Relaxed structures: P-31m Ta2N(11-2-1) on Pm-3m Ti3InN(110)

2 cells of Ta2N(11-2-1) on 4 of Ti3InN(110), with [1-21-3] along [1-11]; the film is strained by +0.9% and −4.1% in the plane and +1.4% along its normal. The learned potential PET-MAD placed the film on the substrate, for up to three pairs of terminations. DFT then relaxed up to 6 Å on each side of the interface, with the rest of the substrate held and the rest of the film rigid, and the same atoms of each slab alone.

The interface (16 In, 46 N, 60 Ta and 48 Ti atoms), relaxed in r2SCAN+rVV10:
170
Lattice="4.1785 5.9093 0 -12.5356 5.9093 0 0 0 35.84" pbc="T T F"
Ti -4.181 2.954 6.863
Ti -0.002 2.954 6.863
Ti -8.359 8.863 6.863
Ti -4.181 8.863 6.863
In 0 0.007 6.998
In -8.357 5.917 6.998
In -4.178 5.917 6.998
In 0 5.917 6.998
N -6.258 2.957 7.107
N -2.079 2.957 7.107
N -10.436 8.866 7.107
N -6.258 8.866 7.107
Ti -2.092 1.424 8.331
Ti -6.267 4.491 8.333
Ti -2.089 4.491 8.333
Ti 2.09 4.491 8.333
Ti -10.449 7.334 8.331
Ti -6.27 7.334 8.331
Ti -2.092 7.334 8.331
Ti -6.267 10.4 8.333
In -4.177 2.955 9.879
In 0.001 2.955 9.879
N -10.453 5.912 9.869
Ti -8.364 5.906 9.854
N -6.274 5.912 9.869
Ti -4.186 5.906 9.854
N -2.095 5.912 9.869
Ti -0.007 5.906 9.854
N 2.083 5.912 9.869
Ti 4.171 5.906 9.854
In -8.356 8.865 9.879
In -4.177 8.865 9.879
Ti -6.267 4.443 11.347
Ti -2.089 4.443 11.347
Ti 2.09 4.443 11.347
Ti -6.267 10.352 11.347
Ti -2.087 1.466 11.352
Ti -10.444 7.375 11.352
Ti -6.266 7.375 11.352
Ti -2.087 7.375 11.352
Ti -4.155 2.942 12.785
N -2.065 2.916 12.825
N -6.262 2.994 12.779
Ti 0.019 2.957 12.844
In -8.401 5.932 12.842
In -4.179 5.94 12.797
In 0.038 5.897 12.793
N -6.299 8.915 12.837
Ti -4.201 8.926 12.773
In -8.353 11.808 12.835
N -10.446 8.835 12.897
Ti -8.379 8.837 12.896
Ti -2.089 4.446 14.224
Ti -6.273 4.521 14.218
Ti -2.067 7.447 14.208
Ti -2.012 1.412 14.322
Ti -6.246 7.502 14.335
Ti 2.175 4.399 14.382
Ti -10.541 7.355 14.449
Ti -6.404 10.364 14.392
Ti 0.016 5.936 15.605
In -4.159 3.082 15.726
Ti -4.096 5.948 15.695
Ti -8.417 6.002 15.707
N -6.252 6.044 15.725
N -2.025 5.987 15.709
In -4.125 8.858 15.677
In -0.096 2.849 15.839
N -10.543 5.798 15.944
N 2.108 5.851 15.861
In -8.335 8.817 16.157
Ti -8.411 11.642 16.677
Ti -6.605 4.615 17.059
Ti -1.928 4.55 17.162
Ti -1.947 7.494 17.182
Ti -2.598 1.389 17.266
Ti 1.694 4.377 17.288
Ti -10.396 7.194 17.418
Ti -5.838 10.191 17.405
Ti -5.659 7.164 17.463
N 0.409 0.861 18.326
N -5.864 3.429 18.37
Ta -8.33 6.107 19.115
Ta -9.024 9.202 19.155
Ta -2.914 6.081 19.281
Ta -3.568 8.967 19.259
N 1.702 4.35 19.399
Ta 2.835 6.165 19.371
N -4.69 7.129 19.412
N 1.041 7.259 19.395
N -5.26 10.199 19.446
Ta -2.081 3.173 19.454
Ta -0.095 5.447 19.477
Ta 0.627 2.496 19.563
Ta -5.701 5.245 19.615
Ta -11.218 5.394 19.647
Ta -4.924 2.36 19.727
Ta -6.333 8.365 19.791
N -8.16 7.804 20.529
N -1.831 4.898 20.662
Ta -9.909 7.326 21.519
Ta -3.649 4.346 21.642
Ta -9.203 4.36 21.589
Ta 1.926 4.373 21.58
Ta -4.377 7.282 21.607
Ta 1.225 7.271 21.627
N -4.723 2.469 21.834
N 0.861 2.495 21.759
N -10.97 5.444 21.793
N -5.443 5.408 21.789
Ta -0.2 0.646 21.992
Ta -6.496 3.556 22.004
Ta -0.9 3.584 22.001
Ta -7.231 6.49 21.97
Ta -1.614 6.499 21.991
Ta -7.914 9.478 21.976
N 2.194 6 22.979
N -4.102 8.949 22.965
Ta 1.105 2.55 23.948
Ta -5.163 5.504 23.948
Ta -4.464 2.554 23.953
Ta -10.732 5.509 23.953
Ta 0.4 5.498 23.956
Ta -5.868 8.453 23.956
N -0.661 3.631 24.137
N -6.929 6.586 24.137
N -1.365 6.585 24.149
N -7.633 9.54 24.149
Ta -1.736 1.749 24.331
Ta -8.004 4.704 24.331
Ta -2.424 4.714 24.331
Ta 3.135 4.709 24.338
Ta -8.692 7.669 24.331
Ta -3.133 7.664 24.338
N -4.214 4.201 25.316
N -10.482 7.156 25.316
Ta 0.268 0.717 26.302
Ta -6 3.672 26.302
Ta -0.441 3.685 26.3
Ta -6.709 6.639 26.3
Ta -1.139 6.626 26.3
Ta -7.407 9.581 26.3
N -1.503 1.794 26.53
N -7.77 4.749 26.53
N 3.369 4.778 26.529
N -2.899 7.733 26.529
Ta -3.273 2.897 26.68
Ta -3.965 5.839 26.692
Ta 1.582 5.844 26.704
Ta -9.541 5.851 26.68
Ta -10.233 8.794 26.692
Ta -4.686 8.799 26.704
N -0.225 5.3 27.661
N -6.493 8.255 27.661
Ta -1.294 1.911 28.626
Ta -2.069 4.786 28.574
Ta -7.562 4.865 28.626
Ta -8.336 7.741 28.574
Ta -2.701 7.723 28.646
Ta -8.969 10.678 28.646
Ta -4.876 4.002 28.862
Ta -11.144 6.956 28.862
N -3.115 2.905 28.972
Ta 0.701 3.973 28.992
N -9.383 5.859 28.972
N -3.823 5.866 29.02
Ta -5.567 6.927 28.992
Ta 0.011 6.976 28.952
N -10.091 8.82 29.02
Ta -6.257 9.931 28.952

The strained slab of P-31m Ta2N(11-2-1) alone (30 N and 60 Ta atoms), relaxed in r2SCAN+rVV10:
90
Lattice="4.1785 5.9093 0 -12.5356 5.9093 0 0 0 24" pbc="T T F"
N 0.323 0.722 6.697
N -5.945 3.677 6.697
N 1.646 4.244 7.499
N -4.622 7.199 7.499
Ta 2.758 6.121 7.566
N 0.949 7.187 7.551
Ta -3.51 9.076 7.566
N -5.319 10.142 7.551
Ta -2.138 3.094 7.744
Ta -8.406 6.049 7.744
Ta -2.844 6.205 7.703
Ta -9.111 9.159 7.703
Ta 0.591 2.347 7.83
Ta -5.676 5.302 7.83
Ta -0.833 8.253 7.85
Ta -7.101 11.208 7.85
Ta -0.061 5.323 7.962
Ta -6.329 8.277 7.962
N -1.864 4.827 8.905
N -8.131 7.781 8.905
Ta -3.694 4.283 9.85
Ta -9.961 7.237 9.85
Ta 1.831 4.302 9.861
Ta 1.146 7.202 9.874
Ta -4.437 7.256 9.861
Ta -5.121 10.157 9.874
N -4.784 2.435 10.021
N 0.795 2.395 10.024
N -5.473 5.35 10.024
N -11.052 5.39 10.021
Ta -0.281 0.555 10.217
Ta -6.548 3.51 10.217
Ta -0.946 3.507 10.254
Ta -7.214 6.461 10.254
Ta -1.636 6.459 10.254
Ta -7.904 9.414 10.254
N 2.134 5.939 11.238
N -4.134 8.893 11.238
Ta -4.507 2.49 12.214
Ta 1.061 2.485 12.209
Ta -10.775 5.444 12.214
Ta -5.206 5.44 12.209
Ta 0.356 5.434 12.217
Ta -5.911 8.388 12.217
N -0.705 3.567 12.398
N -6.973 6.522 12.398
N -1.408 6.521 12.409
N -7.676 9.475 12.409
Ta -1.78 1.685 12.591
Ta -8.047 4.639 12.591
Ta -2.468 4.65 12.592
Ta 3.091 4.645 12.598
Ta -8.736 7.604 12.592
Ta -3.177 7.599 12.598
N -4.258 4.137 13.577
N -10.526 7.091 13.577
Ta 0.224 0.653 14.563
Ta -6.044 3.608 14.563
Ta -0.485 3.62 14.561
Ta -6.753 6.575 14.561
Ta -1.183 6.562 14.56
Ta -7.45 9.516 14.56
N -1.546 1.73 14.791
N -7.814 4.684 14.791
N 3.325 4.714 14.789
N -2.943 7.669 14.789
Ta -3.317 2.832 14.94
Ta -9.585 5.787 14.94
Ta -4.009 5.775 14.953
Ta 1.538 5.78 14.965
Ta -10.277 8.73 14.953
Ta -4.73 8.735 14.965
N -0.269 5.236 15.922
N -6.537 8.191 15.922
Ta -2.112 4.722 16.834
Ta -8.38 7.676 16.834
Ta -1.338 1.847 16.886
Ta -7.606 4.801 16.886
Ta -2.745 7.659 16.907
Ta -9.013 10.614 16.907
Ta -4.92 3.937 17.123
Ta -11.188 6.892 17.123
N -3.159 2.84 17.233
N -9.427 5.795 17.233
Ta -0.033 6.912 17.212
Ta -6.301 9.866 17.212
Ta 0.657 3.908 17.252
N -3.867 5.801 17.281
Ta -5.611 6.863 17.252
N -10.134 8.756 17.281

The strained slab of P-31m Ta2N(11-2-1) alone (30 N and 60 Ta atoms), relaxed in r2SCAN+rVV10:
90
Lattice="4.1785 5.9093 0 -12.5356 5.9093 0 0 0 24" pbc="T T F"
N -1.211 1.639 6.72
N -7.479 4.593 6.72
N -2.597 7.549 6.671
N -8.865 10.503 6.671
Ta -0.84 6.527 6.83
Ta -7.108 9.481 6.83
Ta -0.14 3.445 6.852
Ta -5.663 3.514 6.874
Ta -6.408 6.4 6.852
Ta -11.931 6.468 6.874
Ta -3.007 2.67 7.127
Ta -9.274 5.625 7.127
Ta -3.677 5.679 7.107
Ta 1.958 5.675 7.146
Ta -9.945 8.634 7.107
Ta -4.309 8.63 7.146
N 0.138 5.168 8.053
N -6.129 8.122 8.053
Ta -1.675 4.628 9.04
Ta -7.943 7.582 9.04
Ta -2.41 7.591 9.043
Ta -8.678 10.546 9.043
Ta -1.009 1.648 9.055
Ta -7.277 4.602 9.055
N -2.77 2.787 9.23
N -9.038 5.742 9.23
N -3.468 5.692 9.229
N -9.735 8.647 9.229
Ta 1.033 3.835 9.442
Ta -5.235 6.79 9.442
Ta 0.359 6.797 9.441
Ta -5.909 9.751 9.441
Ta -4.539 3.849 9.473
Ta -10.806 6.803 9.473
N -0.055 0.371 10.429
N -6.323 3.326 10.429
Ta -2.5 2.831 11.407
Ta -8.768 5.786 11.407
Ta -3.191 5.771 11.386
Ta 2.351 5.756 11.415
Ta -9.459 8.726 11.386
Ta -3.917 8.711 11.415
N 1.291 3.895 11.586
N -4.977 6.85 11.586
N 0.593 6.872 11.598
N -5.675 9.827 11.598
Ta 0.213 2.034 11.785
Ta -6.055 4.989 11.785
Ta -0.475 4.999 11.786
Ta -1.184 7.949 11.792
Ta -6.743 7.954 11.786
Ta -7.452 10.903 11.792
N -2.265 4.486 12.771
N -8.533 7.441 12.771
Ta -4.039 3.961 13.791
Ta 1.507 3.952 13.762
Ta -10.307 6.916 13.791
Ta -4.761 6.906 13.762
Ta 0.809 6.928 13.765
Ta -5.459 9.883 13.765
N 0.45 2.085 13.976
N -5.817 5.039 13.976
N -0.939 8.014 13.976
N -7.207 10.969 13.976
Ta -1.312 3.184 14.131
Ta -7.58 6.139 14.131
Ta -1.993 6.123 14.143
Ta -8.261 9.078 14.143
Ta 3.559 6.13 14.184
Ta -2.709 9.085 14.184
N 1.721 5.577 15.081
N -4.547 8.531 15.081
Ta -0.104 5.07 16.028
Ta -6.372 8.025 16.028
Ta 0.625 2.159 16.148
Ta -5.643 5.114 16.148
Ta -0.791 8.035 16.186
Ta -7.058 10.99 16.186
Ta -2.201 1.347 16.333
Ta -8.469 4.302 16.333
N -1.166 3.216 16.441
Ta -2.935 4.292 16.44
Ta 2.666 4.254 16.38
N -7.434 6.171 16.441
Ta -9.203 7.247 16.44
Ta -3.601 7.209 16.38
N -1.853 6.14 16.5
N -8.121 9.095 16.5
N -4.666 3.772 17.281
N -10.934 6.726 17.281

The interface (16 In, 46 N, 60 Ta and 48 Ti atoms), relaxed in r2SCAN+rVV10:
170
Lattice="4.1785 5.9093 0 -12.5356 5.9093 0 0 0 35.84" pbc="T T F"
Ti -2.097 1.332 6.521
Ti -6.271 4.58 6.529
Ti -2.093 4.58 6.529
Ti 2.086 4.58 6.529
Ti -10.454 7.241 6.521
Ti -6.275 7.241 6.521
Ti -2.097 7.241 6.521
Ti -6.271 10.489 6.529
In -4.181 2.953 7.821
In -0.003 2.953 7.821
In -8.36 8.863 7.821
In -4.181 8.863 7.821
Ti -8.365 5.907 7.872
Ti -4.186 5.907 7.872
Ti -0.008 5.907 7.872
Ti 4.171 5.907 7.872
N -10.455 5.915 8.027
N -6.277 5.915 8.027
N -2.098 5.915 8.027
N 2.08 5.915 8.027
Ti -2.089 1.498 9.393
Ti -6.271 4.415 9.392
Ti -2.092 4.415 9.392
Ti 2.086 4.415 9.392
Ti -10.446 7.407 9.393
Ti -6.267 7.407 9.393
Ti -2.089 7.407 9.393
Ti -6.271 10.325 9.392
In -0.001 0.001 10.85
Ti -4.182 2.953 10.858
N -2.093 2.955 10.855
Ti -0.004 2.953 10.858
N 2.086 2.955 10.855
In -8.358 5.911 10.85
In -4.18 5.911 10.85
In -0.001 5.911 10.85
Ti -8.361 8.862 10.858
N -6.271 8.865 10.855
Ti -4.182 8.862 10.858
N -2.093 8.865 10.855
Ti -2.124 1.533 12.326
Ti 2.116 4.488 12.298
Ti -10.412 7.382 12.31
Ti -6.274 10.32 12.292
Ti -6.264 4.409 12.384
Ti -2.142 4.438 12.362
Ti -6.273 7.352 12.368
Ti -2.126 7.396 12.377
Ti 0.019 0.065 13.747
In 0.043 2.993 13.743
N -10.441 5.837 13.77
Ti -8.371 5.799 13.764
Ti -0.046 5.922 13.798
N 2.072 6.037 13.775
In -8.315 8.864 13.773
In -4.196 2.946 13.918
N -6.324 5.869 13.915
N -2.165 5.903 13.87
In -4.254 8.764 13.861
Ti -4.261 5.872 13.95
Ti 2.224 4.604 15.173
Ti -10.27 7.321 15.16
Ti -1.946 1.563 15.345
Ti -6.249 10.201 15.262
Ti -6.524 4.276 15.382
Ti -2 4.392 15.354
Ti -2.124 7.301 15.398
Ti -6.556 7.183 15.514
N -10.363 8.914 16.299
Ti 0.263 2.997 16.62
In -12.301 5.986 16.621
In 0.089 5.906 16.658
In -4.327 5.626 16.766
N -2.16 8.821 16.843
Ti -8.473 9.072 16.849
Ti -3.775 2.783 16.947
In -8.657 5.776 16.879
Ti -4.384 8.457 16.877
N -6.425 8.743 16.945
N -1.754 2.969 17
Ta -2.064 7.462 18.463
Ta -6.801 4.461 18.614
Ta -1.558 4.49 18.604
Ta -1.004 1.69 18.704
Ta -7.593 7.647 18.833
N -9.391 8.725 18.904
N -3.85 8.665 18.941
Ta -5.728 9.752 18.984
N -3.108 5.691 19.126
N 2.254 5.724 19.06
Ta -10.534 6.846 19.104
Ta -8.471 10.646 19.113
Ta 1.289 3.828 19.169
Ta -4.264 3.85 19.338
Ta 0.45 6.701 19.383
Ta -4.829 6.806 19.374
N -6.708 6.225 20.041
N -0.523 3.298 20.057
Ta -8.506 5.744 21.017
Ta -3.617 8.732 21.067
Ta -2.253 2.797 21.174
Ta -2.891 5.764 21.191
Ta 2.577 5.756 21.227
Ta -9.225 8.72 21.154
N -5.399 9.813 21.227
N -10.293 6.825 21.254
N -4.006 3.908 21.444
N 0.836 6.841 21.438
Ta 0.439 1.975 21.459
Ta -0.259 4.912 21.532
Ta -5.832 4.972 21.53
Ta -6.502 7.955 21.502
Ta -0.912 7.962 21.63
Ta -7.158 10.877 21.551
N -2.723 7.428 22.517
N -8.957 10.366 22.538
Ta -10.027 6.885 23.447
Ta 1.781 3.904 23.513
Ta -3.771 3.966 23.536
Ta -4.484 6.917 23.493
Ta 1.086 6.902 23.545
Ta -5.16 9.878 23.47
N 0.72 2.059 23.641
N -5.543 5.043 23.678
N 0.024 5.026 23.685
N -6.244 8.003 23.676
Ta -0.352 0.208 23.881
Ta -6.62 3.163 23.881
Ta -1.041 3.173 23.882
Ta -7.308 6.128 23.882
Ta -1.749 6.123 23.888
Ta -8.017 9.077 23.888
N -2.831 2.66 24.866
N -9.099 5.615 24.866
Ta 0.941 2.126 25.857
Ta -5.326 5.08 25.857
Ta 0.244 5.102 25.86
Ta -0.426 8.045 25.886
Ta -6.024 8.056 25.86
Ta -6.694 10.999 25.886
N -0.115 0.258 26.071
N -6.383 3.213 26.071
N -1.505 6.188 26.071
N -7.773 9.143 26.071
Ta -1.878 1.358 26.227
Ta -8.145 4.313 26.227
Ta -2.559 4.297 26.238
Ta -8.826 7.252 26.238
Ta 2.994 4.304 26.28
Ta -3.274 7.259 26.28
N 1.155 3.751 27.177
N -5.113 6.705 27.177
Ta -0.669 3.244 28.123
Ta -6.937 6.199 28.123
Ta 0.06 0.333 28.243
Ta -6.208 3.288 28.243
Ta -1.356 6.209 28.282
Ta -7.624 9.164 28.282
Ta 1.412 5.43 28.428
Ta -4.856 8.385 28.428
N -1.732 1.39 28.536
Ta -3.5 2.466 28.535
N -7.999 4.345 28.536
Ta -9.768 5.421 28.535
Ta -4.167 5.383 28.475
Ta -10.435 8.337 28.475
N -2.418 4.314 28.595
N -8.686 7.268 28.595
N -1.053 7.855 29.377
N -7.321 10.81 29.377
